Relaxed structures: Fm-3m CaF2(110) on R-3m NaTmS2(10-14)

3 cells of CaF2(110) on 2 of NaTmS2(10-14), with [1-10] along [1-210]; the film is strained by +1.5% and −2.4% in the plane and +0.2% along its normal. The learned potential PET-MAD placed the film on the substrate, for up to three pairs of terminations. DFT then relaxed up to 6 Å on each side of the interface, with the rest of the substrate held and the rest of the film rigid, and the same atoms of each slab alone.

The interface (30 Ca, 60 F, 14 Na, 28 S and 14 Tm atoms), relaxed in r2SCAN+rVV10:
146
Lattice="3.896 0 0 0 15.8918 0 0 0 50.4" pbc="T T F"
S 1.951 6.443 6.724
S 1.951 14.389 6.724
S 1.949 2.208 6.936
Na 0.003 4.378 6.855
S 1.949 10.154 6.936
Na 0.003 12.323 6.855
Tm 0.001 0.276 7.023
Tm 0.001 8.222 7.023
S 0 0.431 9.671
Tm 1.948 2.361 9.67
Na 1.947 6.289 9.664
S 0 8.377 9.671
Tm 1.948 10.307 9.67
Na 1.947 14.235 9.664
S 3.895 4.237 9.762
S 3.895 12.183 9.762
S 1.948 2.413 12.439
S 1.948 10.359 12.439
Na 0 0.305 12.522
Tm 0 4.278 12.522
Na 0 8.251 12.522
Tm 0 12.224 12.522
S 1.948 6.143 12.605
S 1.948 14.089 12.605
S 0 4.323 15.22
S 0 12.269 15.22
Na 1.948 2.215 15.303
Tm 1.948 6.188 15.303
Na 1.948 10.161 15.303
Tm 1.948 14.134 15.303
S 0 0.107 15.386
S 0 8.053 15.386
S 1.948 6.233 18.001
S 1.948 14.179 18.001
Tm 0 0.152 18.084
Na 0 4.125 18.084
Tm 0 8.098 18.084
Na 0 12.071 18.084
S 1.948 2.018 18.168
S 1.948 9.963 18.168
S 0 0.187 20.752
S 0 8.169 20.811
Tm 1.948 2.053 20.851
S 0 3.898 20.939
Na 1.948 6.046 20.903
Tm 1.948 10.021 20.888
Na 1.948 13.979 20.885
S 0 11.89 21.007
Na 0 0.031 23.494
S 1.948 2.038 23.565
Tm 0 3.885 23.628
S 1.948 10.148 23.6
S 1.948 5.737 23.709
Tm 0 12.108 23.719
S 1.948 13.898 23.8
Na 0 7.876 23.981
F 0 3.831 25.848
F 0 11.631 25.886
F 0 0.974 26.199
F 0 9.024 26.312
Ca 1.948 10.232 26.333
Ca 1.948 15.552 26.303
Ca 1.948 5.21 26.386
F 0 14.34 26.406
F 0 6.356 26.457
Ca 0 2.332 28.021
F 1.948 3.699 28.054
F 1.948 11.65 28.083
Ca 0 13.009 28.148
F 1.948 1.059 28.152
Ca 0 7.705 28.241
F 1.948 9.008 28.242
F 1.948 14.273 28.246
F 1.948 6.41 28.305
F 0 3.691 30.017
F 0 1.071 30.052
Ca 1.948 5.005 30.102
F 0 6.333 30.134
F 0 9.043 30.127
Ca 1.948 10.352 30.112
F 0 11.661 30.058
F 0 14.313 30.102
Ca 1.948 15.643 30.091
F 1.948 1.068 32.003
Ca 0 2.388 32.003
F 1.948 3.706 32.003
F 1.948 6.365 32.003
Ca 0 7.685 32.003
F 1.948 9.004 32.003
F 1.948 11.663 32.003
Ca 0 12.982 32.003
F 1.948 14.301 32.003
F 0 1.058 33.925
F 0 3.717 33.925
Ca 1.948 5.036 33.925
F 0 6.355 33.925
F 0 9.014 33.925
Ca 1.948 10.333 33.925
F 0 11.652 33.925
F 0 14.311 33.925
Ca 1.948 15.631 33.925
F 1.948 1.068 35.848
Ca 0 2.388 35.848
F 1.948 3.706 35.848
F 1.948 6.365 35.848
Ca 0 7.685 35.848
F 1.948 9.004 35.848
F 1.948 11.663 35.848
Ca 0 12.982 35.848
F 1.948 14.301 35.848
F 0 1.058 37.77
F 0 3.717 37.77
Ca 1.948 5.036 37.77
F 0 6.355 37.77
F 0 9.014 37.77
Ca 1.948 10.333 37.77
F 0 11.652 37.77
F 0 14.311 37.77
Ca 1.948 15.631 37.77
F 1.949 1.064 39.705
Ca 0 2.387 39.673
F 1.949 3.708 39.704
F 1.949 6.362 39.705
Ca 0 7.684 39.673
F 1.949 9.005 39.704
F 1.949 11.659 39.705
Ca 0 12.982 39.673
F 1.949 14.302 39.704
F 0.001 1.051 41.595
F 0.002 3.722 41.595
F 0.001 6.348 41.595
F 0.002 9.019 41.595
F 0.001 11.646 41.595
F 0.002 14.317 41.595
Ca 1.949 5.035 41.687
Ca 1.949 10.332 41.687
Ca 1.949 15.629 41.687
Ca 0.003 2.385 43.382
Ca 0.003 7.682 43.382
Ca 0.003 12.98 43.382
F 1.951 3.648 43.548
F 1.951 8.946 43.548
F 1.951 14.243 43.548
F 1.951 1.119 43.556
F 1.951 6.417 43.556
F 1.951 11.714 43.556

The strained slab of Fm-3m CaF2(110) alone (30 Ca and 60 F atoms), relaxed in r2SCAN+rVV10:
90
Lattice="3.896 0 0 0 15.8918 0 0 0 30.72" pbc="T T F"
F 0 1.018 6.719
F 0 3.778 6.718
F 0 6.316 6.719
F 0 9.076 6.718
F 0 11.613 6.719
F 0 14.373 6.718
Ca 1.948 5.048 6.87
Ca 1.948 10.344 6.87
Ca 1.948 15.642 6.87
Ca 3.895 2.399 8.573
Ca 3.895 7.696 8.574
Ca 3.895 12.994 8.573
F 1.948 1.085 8.663
F 1.948 3.713 8.663
F 1.948 6.382 8.663
F 1.948 9.011 8.663
F 1.948 11.679 8.663
F 1.948 14.308 8.663
F 3.895 1.071 10.552
F 3.895 3.727 10.552
Ca 1.947 5.048 10.582
F 3.895 6.369 10.552
F 3.895 9.024 10.552
Ca 1.947 10.345 10.582
F 3.895 11.666 10.552
F 3.895 14.321 10.552
Ca 1.947 15.643 10.582
F 1.947 1.08 12.477
Ca 3.895 2.4 12.477
F 1.946 3.718 12.477
F 1.947 6.378 12.477
Ca 3.895 7.697 12.477
F 1.946 9.016 12.477
F 1.947 11.675 12.477
Ca 3.895 12.994 12.477
F 1.946 14.313 12.477
F 3.894 1.07 14.399
F 3.895 3.729 14.399
Ca 1.946 5.048 14.399
F 3.894 6.367 14.399
F 3.895 9.026 14.399
Ca 1.946 10.346 14.399
F 3.894 11.664 14.399
F 3.895 14.323 14.399
Ca 1.946 15.643 14.399
F 1.947 1.08 16.322
Ca 3.895 2.4 16.322
F 1.946 3.718 16.322
F 1.947 6.378 16.322
Ca 3.895 7.697 16.322
F 1.946 9.016 16.322
F 1.947 11.675 16.322
Ca 3.895 12.994 16.322
F 1.946 14.313 16.322
F 3.894 1.07 18.244
F 3.895 3.729 18.244
Ca 1.946 5.048 18.244
F 3.894 6.367 18.244
F 3.895 9.026 18.244
Ca 1.946 10.346 18.244
F 3.894 11.664 18.244
F 3.895 14.323 18.244
Ca 1.946 15.643 18.244
Ca 3.895 2.399 20.147
Ca 3.895 7.696 20.147
Ca 3.895 12.994 20.147
F 1.948 1.076 20.179
F 1.948 3.72 20.178
F 1.948 6.374 20.179
F 1.948 9.017 20.178
F 1.948 11.671 20.179
F 1.948 14.315 20.178
F 0 1.063 22.069
F 0 3.734 22.069
F 0 6.361 22.069
F 0 9.031 22.069
F 0 11.658 22.069
F 0 14.329 22.069
Ca 1.947 5.047 22.161
Ca 1.947 10.344 22.161
Ca 1.947 15.641 22.161
Ca 0.001 2.397 23.856
Ca 0.001 7.695 23.856
Ca 0.001 12.992 23.856
F 1.95 1.131 24.03
F 1.95 3.66 24.022
F 1.95 6.429 24.03
F 1.95 8.958 24.022
F 1.95 11.726 24.03
F 1.95 14.255 24.022
